Relaxed structures from a DFT study of these cases:
- Sn on Ga's site near the interface of amorphous SiO2 on amorphous InGaZnO4 (model 2)
- Sn on Ga's site with added H near the interface of amorphous SiO2 on amorphous InGaZnO4 (model 2)

They can include metastable forms and reference structures, such as a clean host or a free molecule. Learned potentials proposed many of the starting structures, and made any amorphous part.

A periodic cell (Ga19HIn20O150Si35SnZn20, charge +2), relaxed in r2SCAN:
246
Lattice="11 0 0 0 11 0 0 0 26.7144" pbc="T T T"
In 0.044 9.054 0.03
In 8.471 5.828 0.077
O 3.554 9.049 0.111
Zn 9.105 1.19 0.213
O 7.073 1.489 0.165
O 7.308 3.984 0.543
Zn 10.823 3.545 0.559
O 6.735 6.912 0.736
Zn 5.952 0.182 0.881
O 6.829 9.484 0.9
O 9.796 10.569 0.986
Ga 2.611 10.513 1.059
Zn 2.718 7.552 1.192
O 9.788 7.828 1.27
O 4.308 0.037 1.744
Zn 2.453 2.551 1.67
O 4.008 6.247 1.704
O 9.672 2.452 1.821
O 1.516 9.173 1.799
O 1.13 4.091 1.962
O 1.711 0.85 2.124
O 9.162 5.355 2.086
In 8.536 9.245 2.235
Zn 10.778 6.606 2.332
Zn 10.658 0.712 2.41
In 7.974 3.462 2.552
In 5.782 6.666 2.59
O 3.539 3.287 3.04
O 1.541 6.841 2.976
In 2.882 5.234 3.158
O 6.715 2.018 3.362
Ga 4.666 10.251 3.399
O 7.532 7.653 3.453
O 6.835 5.083 3.648
Ga 1.733 8.605 3.609
O 9.031 10.793 3.551
In 0.097 3.565 3.676
O 3.637 8.747 3.716
Ga 8.573 6.011 3.815
O 6.455 10.183 3.77
Zn 4.926 2.39 3.973
Zn 2.032 0.823 4.189
O 0.271 1.628 4.241
O 3.97 0.616 4.435
Ga 7.467 0.666 4.4
O 9.238 4.094 4.39
O 4.514 6.236 4.446
O 10.117 6.804 4.436
O 1.04 10.004 4.623
O 1.601 4.62 5.048
Zn 10.207 0.108 5.117
Zn 6.986 8.689 5.116
Ga 5.839 5.15 5.328
Ga 3.819 7.702 5.458
O 8.727 1.335 5.64
O 4.702 3.617 5.607
O 1.895 7.771 5.594
Ga 2.864 3.565 6.015
In 0.365 6.311 6.033
O 5.114 9 5.987
O 6.27 0.956 6.219
O 2.487 1.753 6.244
O 6.758 6.769 6.165
O 8.355 9.575 6.195
In 4.399 0.061 6.439
In 9.118 3.242 6.364
O 7.155 4.26 6.43
Ga 1.209 9.471 6.465
O 0.062 10.944 6.915
O 9.693 5.317 7.085
O 4.094 6.679 7.089
Zn 6.218 2.687 7.182
Zn 7.954 0.388 7.271
Ga 0.995 1.453 7.341
Ga 7.886 5.835 7.298
O 2.789 9.936 7.272
O 10.955 2.96 7.379
Zn 5.666 7.795 7.513
O 0.021 8.377 7.581
Ga 9.217 8.891 7.617
O 2.835 4.031 7.798
O 8.12 2.276 8.129
O 1.186 6.158 8.236
Ga 3.027 5.826 8.26
O 8.438 7.407 8.419
Zn 0.152 4.498 8.496
O 4.575 0.625 8.561
Zn 3.453 2.416 8.764
O 5.451 3.046 8.939
O 8.542 10.156 8.864
O 1.765 1.399 9.031
O 7.238 5.337 9.06
O 5.563 8.778 9.097
In 3.666 9.8 9.16
Ga 0.791 7.877 9.315
O 2.705 7.926 9.619
Ga 8.718 2.734 9.778
Ga 5.724 4.649 9.755
O 4.05 5.557 9.838
Ga 8.815 6.18 9.832
O 9.616 4.438 10.019
Zn 10.016 10.628 10.075
O 10.075 1.584 10.252
In 7.249 8.977 10.267
O 0.613 9.572 10.262
In 5.408 1.292 10.409
Ga 0.845 2.15 10.406
O 10.546 6.976 10.449
O 1.329 3.969 10.506
O 3.757 2.511 10.891
O 7.445 2.179 11.092
O 3.693 10.693 11.088
O 7.979 7.1 11.215
Ga 3.633 7.381 11.155
Zn 0.092 5.192 11.345
Sn 3.242 4.306 11.434
O 6.328 10.609 11.402
O 5.624 4.63 11.645
O 8.916 9.742 11.62
O 5.338 7.832 11.8
In 1.743 10.334 11.88
O 1.087 1.309 11.988
O 2.668 6.096 12.015
In 7.939 0.498 12.405
In 9.732 7.861 12.41
O 2.831 8.625 12.511
Zn 6.692 3.332 12.642
In 6.646 6.322 12.71
In 4.74 9.677 12.675
O 0.033 6.064 13.028
O 2.41 3.804 13.221
O 7.984 4.614 13.361
Zn 1.691 7.242 13.361
O 6.262 1.663 13.466
H 2.909 3.067 13.609
O 0.245 8.754 13.626
O 8.215 7.383 13.829
O 9.386 0.723 13.927
In 0.395 1.664 13.883
O 10.275 3.445 13.884
O 1.559 10.92 14.067
O 5.465 5.845 14.29
O 5.1 10.562 14.432
Si 8.919 4.08 14.568
In 0.84 4.761 14.574
Si 5.342 1.115 14.726
O 3.894 1.913 14.837
Si 0.799 9.713 14.832
O 8.193 9.652 14.982
O 1.667 6.471 15.308
O 3.877 7.735 15.297
Si 7.92 8.081 15.259
Si 9.187 10.853 15.32
O 1.427 2.844 15.368
O 8.05 3.032 15.409
Si 5.213 6.843 15.503
O 6.379 7.951 15.632
O 9.635 5.111 15.683
O 10.638 10.356 15.746
O 1.734 8.994 15.893
Si 2.934 2.584 15.981
O 6.135 1.429 16.12
Si 2.503 7.611 16.134
O 3.579 4.019 16.334
O 8.642 0.729 16.521
Si 7.609 1.957 16.544
O 8.81 7.448 16.453
O 5.074 6.083 16.915
Si 9.166 5.981 17.047
O 2.727 1.685 17.276
Si 4.465 4.722 17.498
O 7.922 5.22 17.73
O 2.734 7.441 17.701
O 7.847 2.579 18
O 5.697 3.83 17.999
O 10.343 6.139 18.124
O 0.526 0.722 18.374
Si 7.219 3.973 18.518
Si 1.846 1.664 18.632
O 3.514 4.933 18.758
O 1.363 3.123 19.145
Si 2.536 7.87 19.258
O 9.796 9.686 19.311
O 2.957 9.4 19.506
O 1.005 7.524 19.604
Si 10.749 10.988 19.602
O 2.853 1.022 19.718
Si 10.768 6.5 19.673
O 7.352 4.084 20.109
Si 3.689 5.427 20.292
O 3.445 7.013 20.267
O 9.819 1.068 20.385
O 0.112 5.083 20.391
O 9.634 7.342 20.48
Si 2.534 10.629 20.477
Si 1.203 3.884 20.583
O 0.935 10.535 20.624
Si 9.237 8.909 20.669
O 5.157 5.239 20.856
O 7.65 8.973 21.027
O 2.578 4.58 21.093
Si 6.472 4.514 21.41
O 0.865 2.739 21.676
Si 9.336 0.529 21.843
O 7.717 0.482 21.933
O 9.79 9.918 21.877
O 3.202 10.686 21.92
O 5.97 3.22 22.241
O 7.305 5.546 22.295
O 5.589 9.836 22.311
Si 7.18 9.961 22.256
O 10.003 1.45 22.987
Si 4.383 10.647 23.001
Si 0.431 2.216 23.139
O 4.954 1.094 23.438
O 9.624 4.999 23.369
O 8.867 7.42 23.385
Si 8.278 5.907 23.529
Si 5.393 2.63 23.612
O 7.784 9.701 23.749
O 1.396 1.209 23.993
O 0.486 3.476 24.137
O 4.038 3.384 24.163
O 0.973 6.001 24.254
O 3.834 9.906 24.321
Si 10.802 4.89 24.444
Si 8.88 8.687 24.392
O 6.539 2.846 24.754
O 3.256 7.333 24.79
O 10.305 9.241 24.837
O 7.592 5.653 24.941
Si 4.021 8.665 25.328
Si 2.087 6.364 25.369
O 5.613 8.365 25.43
Si 1.258 1.27 25.619
Si 3.53 3.532 25.686
O 8.198 8.175 25.808
O 2.789 4.952 25.899
O 10.275 4.906 26.006
O 10.852 1.857 26.182
O 2.453 2.352 26.213
O 1.567 10.812 26.244
Si 6.439 2.944 26.37
Si 6.759 8.255 26.535
O 1.338 7.143 26.581
O 4.822 3.196 26.664

A periodic cell (Ga19HIn20O150Si35SnZn20, charge +2), relaxed in r2SCAN:
246
Lattice="11 0 0 0 11 0 0 0 26.7144" pbc="T T T"
In 0.005 9.019 0.01
In 8.467 5.847 0.119
O 3.526 9.043 0.098
Zn 9.052 1.159 0.211
O 7.023 1.5 0.174
Zn 10.772 3.509 0.575
O 7.252 4.003 0.579
O 6.725 6.935 0.734
Zn 5.897 0.193 0.889
O 6.775 9.496 0.892
Ga 2.559 10.494 1.049
O 9.751 10.526 0.969
Zn 2.697 7.546 1.19
O 9.732 7.767 1.235
O 4.246 0.034 1.743
Zn 2.393 2.515 1.689
O 3.966 6.219 1.693
O 9.613 2.413 1.826
O 1.471 9.147 1.788
O 1.07 4.058 1.99
O 1.638 0.816 2.128
O 9.129 5.32 2.118
In 8.486 9.207 2.206
Zn 10.732 6.564 2.328
Zn 10.592 0.677 2.411
In 7.924 3.432 2.563
In 5.745 6.629 2.565
O 3.492 3.262 3.039
O 1.491 6.809 2.965
In 2.83 5.205 3.147
O 6.649 1.99 3.36
O 7.488 7.624 3.435
Ga 4.599 10.228 3.391
O 8.97 10.762 3.524
O 6.785 5.054 3.649
Ga 1.678 8.569 3.597
In 0.048 3.528 3.708
O 3.58 8.716 3.696
Ga 8.52 5.983 3.831
O 6.386 10.155 3.759
Zn 4.861 2.354 3.983
Zn 1.957 0.771 4.175
O 0.21 1.586 4.271
O 3.887 0.583 4.434
Ga 7.405 0.629 4.379
O 9.181 4.055 4.408
O 4.463 6.205 4.425
O 10.063 6.769 4.452
O 0.967 9.957 4.612
Zn 10.124 0.045 5.116
O 1.545 4.584 5.065
Zn 6.924 8.659 5.085
Ga 5.773 5.121 5.321
Ga 3.761 7.663 5.438
O 8.651 1.284 5.632
O 4.636 3.583 5.617
O 1.848 7.727 5.577
Ga 2.801 3.541 6.044
O 5.048 8.965 5.971
In 0.297 6.278 6.051
O 6.726 6.739 6.138
O 8.313 9.528 6.139
O 6.182 0.917 6.213
O 2.445 1.721 6.294
In 4.311 0.027 6.44
In 9.038 3.195 6.366
O 7.073 4.231 6.432
Ga 1.136 9.408 6.447
O 10.993 10.877 6.912
O 9.616 5.26 7.138
O 4.063 6.606 7.058
Zn 6.121 2.655 7.166
Zn 7.855 0.337 7.254
Ga 0.915 1.393 7.33
Ga 7.809 5.789 7.306
O 2.715 9.865 7.268
O 10.883 2.904 7.361
Zn 5.626 7.746 7.468
O 10.932 8.279 7.509
Ga 9.134 8.835 7.58
O 2.792 4.01 7.833
O 8.003 2.248 8.091
O 1.135 6.091 8.182
Ga 2.993 5.825 8.274
O 8.354 7.37 8.429
Zn 0.113 4.424 8.497
O 4.473 0.582 8.555
Zn 3.351 2.35 8.742
O 8.416 10.092 8.804
O 1.665 1.342 9.037
O 5.38 3 8.96
O 7.127 5.335 9.072
O 5.472 8.67 9.075
In 3.606 9.699 9.138
Ga 0.731 7.754 9.252
O 2.669 7.752 9.599
Ga 8.576 2.69 9.746
Ga 5.63 4.605 9.754
Ga 8.751 6.136 9.825
O 3.993 5.495 9.886
Zn 9.9 10.527 10.012
O 9.903 1.479 10.124
O 9.441 4.37 10.1
O 0.508 9.447 10.143
In 7.144 8.886 10.266
In 5.31 1.279 10.396
Ga 0.64 1.988 10.385
O 1.043 3.877 10.389
O 10.519 6.855 10.406
O 3.688 2.538 10.894
O 3.586 10.633 11.029
O 7.335 2.202 11.076
Ga 3.766 7.189 11.086
O 8.049 7.067 11.264
O 6.21 10.586 11.289
Sn 2.765 4.117 11.471
Zn 10.799 5.041 11.457
O 8.82 9.685 11.543
O 5.889 4.742 11.716
O 5.441 7.833 11.747
In 1.653 10.164 11.758
O 0.805 1.073 11.939
H 5.059 4.984 12.175
In 7.775 0.433 12.325
O 3.151 5.862 12.272
In 9.834 7.928 12.343
O 2.854 8.431 12.337
In 4.626 9.641 12.628
Zn 6.942 3.327 12.745
In 6.878 6.48 12.878
O 0.11 6.127 13
O 1.767 3.635 13.071
Zn 1.852 7.099 13.295
O 6.156 1.752 13.386
O 0.364 9.035 13.365
O 8.125 4.63 13.528
O 8.857 0.692 13.945
In 1.021 1.797 13.864
O 8.423 7.524 13.921
O 2.144 10.851 13.857
O 10.324 3.253 14.086
O 5.516 6.159 14.311
O 5.291 10.526 14.286
In 0.836 4.771 14.645
Si 1.036 9.92 14.584
Si 5.428 1.074 14.691
Si 9.029 3.977 14.731
O 4 1.829 14.966
O 0.015 0.08 15.153
O 1.84 6.506 15.231
Si 9.372 10.989 15.274
O 3.929 8.026 15.377
Si 8.133 8.094 15.425
O 1.654 2.99 15.531
Si 5.311 7.169 15.54
O 8.97 9.457 15.497
O 8.031 3.124 15.644
O 6.534 8.248 15.584
O 9.842 5.042 15.784
O 1.53 9.022 15.804
O 6.327 1.227 16.047
Si 3.183 2.723 16.045
Si 2.492 7.747 16.088
O 3.956 4.13 16.222
O 8.93 0.811 16.567
Si 7.703 1.855 16.616
O 8.613 7.131 16.617
O 5.21 6.343 16.925
Si 9.358 5.835 17.192
O 2.981 1.932 17.42
Si 4.694 4.905 17.44
O 2.659 7.593 17.663
O 5.938 4.076 17.987
O 8.412 4.878 18.039
O 10.589 6.282 18.122
O 7.709 2.316 18.151
O 0.68 0.841 18.346
O 3.642 5.01 18.644
Si 1.975 1.815 18.671
Si 7.369 3.807 18.66
O 1.405 3.241 19.184
Si 2.63 7.986 19.243
O 9.892 9.805 19.24
Si 10.845 0.108 19.545
O 3.035 9.522 19.487
Si 10.892 6.611 19.711
O 2.925 1.152 19.799
O 1.154 7.603 19.756
O 3.657 7.117 20.118
Si 3.806 5.517 20.178
O 9.897 1.18 20.324
O 7.392 3.874 20.257
O 9.707 7.463 20.425
O 0.149 5.186 20.451
Si 2.594 10.728 20.483
Si 1.273 4.014 20.611
Si 9.303 9.03 20.589
O 0.994 10.633 20.598
O 5.256 5.252 20.759
O 7.711 9.085 20.941
O 2.66 4.752 21.014
Si 6.462 4.46 21.45
O 0.987 2.881 21.734
Si 9.387 0.63 21.773
O 9.842 10.024 21.81
O 7.767 0.573 21.877
O 3.233 10.726 21.938
Si 7.234 10.046 22.191
O 5.83 3.231 22.28
O 5.641 9.911 22.273
O 7.274 5.492 22.352
O 10.047 1.547 22.922
Si 4.417 10.652 23.011
Si 0.477 2.284 23.143
O 9.599 4.998 23.413
O 8.811 7.424 23.369
O 4.96 1.078 23.54
Si 8.252 5.906 23.562
Si 5.326 2.636 23.669
O 7.836 9.761 23.68
O 1.395 1.235 24.003
O 3.954 3.357 24.21
O 0.485 3.493 24.202
O 0.936 6.015 24.269
O 3.837 9.858 24.284
Si 8.866 8.704 24.358
Si 10.777 4.898 24.486
O 6.484 2.908 24.787
O 3.235 7.305 24.799
O 10.312 9.206 24.804
O 7.587 5.688 24.989
Si 3.998 8.642 25.318
Si 2.054 6.359 25.383
O 5.587 8.341 25.416
Si 1.213 1.263 25.624
Si 3.467 3.522 25.735
O 8.166 8.254 25.785
O 2.731 4.944 25.937
O 10.259 4.909 26.049
O 10.797 1.83 26.183
O 1.529 10.798 26.232
O 2.393 2.342 26.262
Si 6.388 2.965 26.403
Si 6.734 8.271 26.518
O 1.307 7.146 26.588
O 4.768 3.194 26.704

A periodic cell (Ga19HIn20O150Si35SnZn20, charge +2), relaxed in r2SCAN:
246
Lattice="11 0 0 0 11 0 0 0 26.7144" pbc="T T T"
In 0.029 9.054 0.016
In 8.473 5.872 0.111
O 3.535 9.069 0.079
Zn 9.085 1.198 0.216
O 7.051 1.522 0.177
Zn 10.799 3.554 0.578
O 7.281 4.021 0.572
O 6.711 6.949 0.72
Zn 5.928 0.217 0.892
O 6.796 9.514 0.898
Ga 2.592 10.517 1.045
O 9.778 10.564 0.973
Zn 2.719 7.562 1.179
O 9.759 7.812 1.243
O 4.283 0.042 1.748
Zn 2.432 2.547 1.687
O 3.988 6.241 1.699
O 9.651 2.444 1.828
O 1.514 9.169 1.792
O 1.108 4.077 1.989
O 1.681 0.844 2.117
O 9.156 5.356 2.101
In 8.512 9.248 2.216
Zn 10.756 6.613 2.34
Zn 10.633 0.707 2.414
In 7.961 3.462 2.566
In 5.765 6.664 2.574
O 1.524 6.833 2.964
O 3.524 3.277 3.057
In 2.86 5.227 3.156
O 6.695 2.017 3.375
O 7.518 7.653 3.424
Ga 4.658 10.243 3.397
O 9.022 10.799 3.535
O 6.819 5.084 3.638
Ga 1.746 8.586 3.6
In 0.091 3.546 3.717
O 3.651 8.723 3.7
Ga 8.553 6.012 3.824
O 6.448 10.188 3.768
Zn 4.904 2.371 3.997
Zn 2.026 0.784 4.154
O 0.278 1.602 4.274
O 3.952 0.588 4.448
Ga 7.457 0.667 4.405
O 9.224 4.088 4.399
O 4.496 6.22 4.441
O 10.094 6.815 4.439
O 1.047 9.977 4.614
Zn 10.176 0.073 5.119
O 1.587 4.61 5.061
Zn 6.978 8.682 5.089
Ga 5.825 5.145 5.318
Ga 3.825 7.681 5.465
O 4.687 3.616 5.621
O 1.911 7.741 5.581
O 8.712 1.331 5.651
Ga 2.865 3.579 6.019
O 5.107 8.988 5.992
In 0.309 6.326 6.056
O 6.777 6.771 6.113
O 8.356 9.573 6.143
O 6.237 0.953 6.245
O 2.549 1.753 6.277
In 9.097 3.252 6.39
O 7.12 4.25 6.414
Ga 1.208 9.415 6.448
In 4.376 0.038 6.471
O 0.057 10.882 6.898
O 9.656 5.291 7.114
O 4.158 6.641 7.101
Zn 6.188 2.696 7.208
Zn 7.927 0.393 7.275
Ga 1.005 1.385 7.259
O 10.976 2.9 7.286
Ga 7.855 5.82 7.285
O 2.774 9.87 7.305
Zn 5.719 7.784 7.498
O 10.984 8.307 7.51
Ga 9.19 8.858 7.566
O 2.787 4.071 7.821
O 8.06 2.302 8.125
O 1.232 6.173 8.137
Zn 0.674 4.312 8.312
Ga 3.083 5.914 8.336
O 8.396 7.404 8.409
O 4.553 0.541 8.613
Zn 3.449 2.378 8.747
O 8.523 10.137 8.806
O 1.775 1.363 8.953
O 5.372 3.013 8.975
O 7.134 5.365 9.016
O 5.54 8.688 9.125
In 3.643 9.68 9.194
Ga 0.759 7.757 9.269
O 2.723 7.723 9.67
Ga 8.618 2.707 9.803
Ga 5.693 4.597 9.835
Ga 8.791 6.1 9.798
O 3.949 5.445 9.989
Zn 10.031 10.564 10.011
O 9.99 1.518 10.101
O 1.179 3.896 10.223
In 7.273 8.946 10.212
O 0.612 9.447 10.186
Ga 0.742 2.024 10.281
O 9.328 4.363 10.346
O 10.547 6.83 10.369
In 5.349 1.214 10.456
O 3.728 2.489 11.004
O 7.373 2.059 11.092
O 3.65 10.602 11.109
Ga 3.716 7.13 11.215
O 8.036 7.128 11.165
O 6.314 10.516 11.418
Sn 2.842 4.12 11.505
Zn 10.878 4.921 11.452
O 8.947 9.72 11.546
O 5.914 4.648 11.656
O 0.941 1.089 11.809
O 5.383 7.718 11.867
In 1.69 10.171 11.887
In 9.813 7.877 12.286
In 7.947 0.418 12.404
O 2.854 8.45 12.447
O 3.098 5.84 12.472
Zn 6.748 3.254 12.662
In 6.814 6.296 12.664
In 4.742 9.582 12.655
O 1.323 3.741 12.77
O 0.011 6.161 12.961
Zn 1.686 7.189 13.351
O 6.377 1.587 13.545
O 0.359 8.903 13.458
O 7.887 4.627 13.557
In 0.559 1.858 13.682
H 4.43 5.742 13.661
O 9.441 0.682 13.843
O 8.336 7.413 13.799
O 1.596 0.057 14.076
O 10.104 3.357 14.144
O 5.264 5.823 14.19
O 5.054 10.508 14.404
In 0.646 4.806 14.561
Si 5.384 1.036 14.753
O 4.01 1.929 14.834
Si 8.792 4.063 14.768
Si 0.834 9.816 14.763
O 8.146 9.695 15.021
O 1.567 3.006 15.249
Si 7.926 8.105 15.202
O 1.542 6.499 15.326
O 3.8 7.646 15.307
O 6.335 7.908 15.31
Si 9.217 10.882 15.255
Si 5.162 6.855 15.495
O 7.82 3.146 15.639
O 10.612 10.256 15.702
O 9.569 5.159 15.779
O 1.775 9.05 15.794
Si 3.026 2.679 15.885
Si 2.402 7.626 16.13
O 6.16 1.233 16.187
O 3.747 4.089 16.252
O 8.753 0.819 16.45
O 8.601 7.436 16.513
Si 7.573 1.889 16.637
O 5.268 6.076 16.879
Si 9.112 6.022 17.138
O 2.739 1.835 17.215
Si 4.572 4.735 17.481
O 2.684 7.501 17.69
O 8 5.142 17.895
O 7.803 2.436 18.133
O 5.745 3.822 18.057
O 10.334 6.301 18.138
O 0.549 0.799 18.327
Si 1.867 1.753 18.568
Si 7.26 3.879 18.621
O 3.568 5.014 18.682
O 1.365 3.192 19.125
Si 2.555 7.934 19.259
O 9.832 9.757 19.291
O 2.974 9.466 19.488
Si 10.775 0.073 19.564
O 2.886 1.093 19.637
Si 10.78 6.58 19.698
O 1.046 7.57 19.669
O 7.374 3.994 20.211
Si 3.73 5.484 20.231
O 3.526 7.077 20.206
O 9.837 1.147 20.349
O 0.1 5.137 20.376
Si 2.562 10.722 20.433
O 9.658 7.427 20.508
Si 1.212 3.952 20.561
O 0.963 10.637 20.591
Si 9.262 8.997 20.654
O 5.189 5.248 20.8
O 2.591 4.671 21.024
O 7.672 9.061 20.997
Si 6.453 4.505 21.449
O 0.91 2.819 21.678
Si 9.35 0.612 21.81
O 7.731 0.56 21.908
O 9.814 10.006 21.855
O 3.236 10.799 21.873
Si 7.195 10.038 22.233
O 5.887 3.238 22.271
O 7.261 5.545 22.343
O 5.604 9.904 22.287
O 10.014 1.532 22.952
Si 4.382 10.683 22.987
Si 0.449 2.276 23.129
O 9.602 5.035 23.391
O 8.815 7.456 23.378
O 4.95 1.101 23.517
Si 8.252 5.937 23.555
Si 5.354 2.65 23.658
O 7.802 9.77 23.722
O 1.391 1.25 23.992
O 0.484 3.517 24.147
O 3.991 3.394 24.194
O 0.95 6.034 24.258
O 3.79 9.88 24.251
Si 8.864 8.728 24.379
Si 10.783 4.92 24.462
O 6.509 2.903 24.781
O 3.256 7.324 24.787
O 10.304 9.245 24.817
O 7.589 5.699 24.98
Si 4.002 8.676 25.297
Si 2.069 6.381 25.37
O 5.599 8.407 25.404
Si 1.232 1.29 25.618
Si 3.495 3.549 25.719
O 8.175 8.248 25.8
O 2.75 4.967 25.921
O 10.267 4.926 26.025
O 10.824 1.874 26.176
O 2.424 2.365 26.239
O 1.544 10.828 26.234
Si 6.415 2.983 26.398
Si 6.734 8.294 26.521
O 1.327 7.172 26.576
O 4.793 3.221 26.692

A periodic cell (Ga19HIn20O150Si35SnZn20, charge +1, net moment 1 μB), relaxed in r2SCAN:
246
Lattice="11 0 0 0 11 0 0 0 26.7144" pbc="T T T"
In 0.025 9.053 0.024
In 8.474 5.878 0.124
O 3.527 9.067 0.075
Zn 9.078 1.191 0.215
O 7.04 1.52 0.158
Zn 10.782 3.548 0.59
O 7.272 4.023 0.568
O 6.707 6.957 0.716
Zn 5.932 0.231 0.92
O 6.796 9.524 0.893
Ga 2.586 10.518 1.049
O 9.775 10.559 0.97
Zn 2.711 7.559 1.186
O 9.748 7.802 1.235
O 4.278 0.036 1.747
Zn 2.415 2.545 1.698
O 3.989 6.238 1.685
O 9.62 2.428 1.796
O 1.502 9.17 1.786
O 1.09 4.066 1.995
O 1.677 0.841 2.115
O 9.151 5.347 2.097
In 8.506 9.246 2.224
Zn 10.619 0.715 2.421
Zn 10.746 6.611 2.351
In 7.955 3.453 2.569
In 5.76 6.663 2.575
O 1.529 6.833 2.937
O 3.549 3.289 3.015
In 2.867 5.229 3.158
O 6.683 2 3.355
O 7.519 7.645 3.419
Ga 4.654 10.236 3.399
O 9.011 10.802 3.53
O 6.812 5.078 3.632
Ga 1.74 8.582 3.602
O 3.646 8.717 3.68
In 0.105 3.564 3.756
Ga 8.547 5.999 3.827
O 6.447 10.179 3.752
Zn 4.895 2.367 3.992
Zn 2.017 0.789 4.175
O 0.256 1.6 4.243
O 3.953 0.585 4.443
Ga 7.439 0.665 4.419
O 9.212 4.082 4.389
O 4.494 6.222 4.43
O 10.101 6.799 4.418
O 1.037 9.981 4.605
O 1.601 4.617 5.048
Zn 10.162 0.068 5.119
Zn 6.976 8.678 5.089
Ga 5.817 5.143 5.319
Ga 3.819 7.68 5.461
O 8.712 1.338 5.645
O 4.678 3.613 5.603
O 1.906 7.744 5.553
Ga 2.862 3.577 6.029
O 5.106 8.986 5.974
In 0.299 6.338 6.069
O 6.771 6.77 6.102
O 8.366 9.571 6.123
O 6.245 0.949 6.22
O 2.515 1.751 6.225
In 9.089 3.258 6.394
O 7.108 4.248 6.411
Ga 1.202 9.419 6.442
In 4.379 0.036 6.471
O 0.052 10.886 6.892
O 9.64 5.298 7.093
O 4.151 6.634 7.084
Zn 6.188 2.689 7.212
O 10.989 2.921 7.245
Zn 7.935 0.401 7.279
Ga 0.999 1.391 7.255
Ga 7.844 5.824 7.286
O 2.774 9.857 7.287
Zn 5.709 7.781 7.494
O 10.98 8.299 7.486
Ga 9.187 8.86 7.559
O 2.797 4.068 7.825
O 8.063 2.305 8.121
O 1.233 6.167 8.12
Zn 0.689 4.301 8.32
Ga 3.088 5.923 8.346
O 8.395 7.409 8.404
O 4.55 0.54 8.592
Zn 3.457 2.388 8.784
O 8.523 10.142 8.793
O 1.779 1.366 8.938
O 5.383 3.017 8.97
O 7.138 5.369 9.014
O 5.538 8.691 9.115
In 3.635 9.678 9.19
Ga 0.764 7.751 9.264
O 2.723 7.705 9.661
Ga 8.628 2.703 9.804
Ga 5.698 4.598 9.837
Ga 8.794 6.1 9.797
O 3.966 5.456 9.989
Zn 10.039 10.559 9.999
O 10.008 1.513 10.06
O 1.178 3.888 10.22
In 7.273 8.941 10.209
O 0.627 9.448 10.16
Ga 0.755 2.015 10.284
O 9.329 4.362 10.341
O 10.553 6.823 10.362
In 5.357 1.197 10.455
O 3.723 2.472 10.984
O 7.402 2.051 11.102
O 3.652 10.596 11.105
Ga 3.722 7.118 11.218
O 8.046 7.125 11.17
Zn 10.883 4.922 11.441
O 6.329 10.501 11.428
Sn 2.841 4.106 11.525
O 8.97 9.717 11.539
O 5.93 4.639 11.657
O 0.931 1.073 11.812
O 5.388 7.707 11.874
In 1.692 10.159 11.881
In 9.817 7.879 12.29
In 7.967 0.408 12.403
O 2.857 8.446 12.448
O 3.102 5.838 12.499
Zn 6.762 3.241 12.653
In 6.819 6.29 12.662
In 4.75 9.581 12.652
O 1.281 3.735 12.764
O 0.005 6.164 12.964
Zn 1.687 7.184 13.348
O 0.371 8.903 13.479
O 6.41 1.583 13.572
O 7.893 4.623 13.569
In 0.546 1.852 13.683
H 4.435 5.743 13.663
O 8.332 7.423 13.816
O 9.464 0.668 13.857
O 1.593 0.071 14.107
O 10.099 3.343 14.206
O 5.269 5.818 14.2
O 5.058 10.505 14.412
In 0.645 4.806 14.551
Si 5.404 1.026 14.761
O 4.035 1.93 14.844
Si 8.782 4.067 14.791
Si 0.841 9.819 14.78
O 8.139 9.706 15.057
O 1.588 3.013 15.243
Si 7.918 8.114 15.215
O 3.793 7.626 15.319
O 6.326 7.917 15.33
Si 9.229 10.88 15.27
O 1.518 6.502 15.351
Si 5.164 6.851 15.498
O 7.799 3.17 15.675
O 10.612 10.233 15.727
O 9.551 5.174 15.795
O 1.789 9.059 15.814
Si 3.041 2.681 15.879
Si 2.394 7.623 16.137
O 6.173 1.218 16.207
O 3.763 4.088 16.261
O 8.776 0.841 16.455
O 8.583 7.447 16.538
Si 7.579 1.89 16.648
O 5.282 6.075 16.887
Si 9.103 6.032 17.149
O 2.748 1.841 17.215
Si 4.583 4.737 17.485
O 2.684 7.499 17.7
O 8.007 5.147 17.928
O 5.748 3.825 18.081
O 10.332 6.313 18.146
O 7.804 2.431 18.151
O 0.556 0.804 18.326
Si 1.875 1.759 18.562
Si 7.266 3.877 18.634
O 3.574 5.019 18.686
O 1.369 3.196 19.124
Si 2.556 7.937 19.262
O 9.837 9.761 19.29
O 2.978 9.469 19.494
Si 10.78 0.078 19.56
O 2.888 1.098 19.638
Si 10.783 6.587 19.701
O 1.047 7.581 19.68
O 7.379 3.988 20.227
Si 3.735 5.488 20.232
O 3.524 7.081 20.215
O 9.84 1.152 20.343
O 0.108 5.143 20.378
Si 2.564 10.728 20.432
O 9.661 7.433 20.515
Si 1.217 3.955 20.56
O 0.966 10.643 20.59
Si 9.266 9.003 20.653
O 5.195 5.258 20.802
O 2.598 4.67 21.025
O 7.675 9.069 20.992
Si 6.451 4.504 21.455
O 0.912 2.82 21.674
Si 9.351 0.619 21.804
O 7.731 0.567 21.899
O 9.816 10.014 21.852
O 3.239 10.806 21.872
Si 7.197 10.046 22.23
O 5.871 3.237 22.267
O 5.606 9.91 22.284
O 7.256 5.541 22.356
O 10.012 1.541 22.945
Si 4.383 10.684 22.989
Si 0.45 2.279 23.127
O 9.602 5.042 23.391
O 8.805 7.462 23.374
O 4.952 1.1 23.521
Si 8.252 5.941 23.563
Si 5.346 2.654 23.659
O 7.809 9.781 23.715
O 1.388 1.25 23.985
O 0.486 3.523 24.138
O 3.981 3.392 24.189
O 3.787 9.876 24.245
O 0.949 6.036 24.253
Si 8.863 8.732 24.379
Si 10.783 4.923 24.465
O 6.505 2.917 24.773
O 3.256 7.323 24.779
O 10.307 9.239 24.815
O 7.596 5.706 24.988
Si 3.999 8.675 25.298
Si 2.068 6.384 25.367
O 5.597 8.411 25.4
Si 1.228 1.29 25.616
Si 3.486 3.547 25.717
O 8.168 8.26 25.794
O 2.746 4.968 25.914
O 10.266 4.923 26.024
O 10.817 1.873 26.16
O 2.416 2.366 26.23
O 1.546 10.828 26.227
Si 6.41 2.986 26.394
Si 6.731 8.303 26.522
O 1.326 7.176 26.567
O 4.788 3.22 26.68
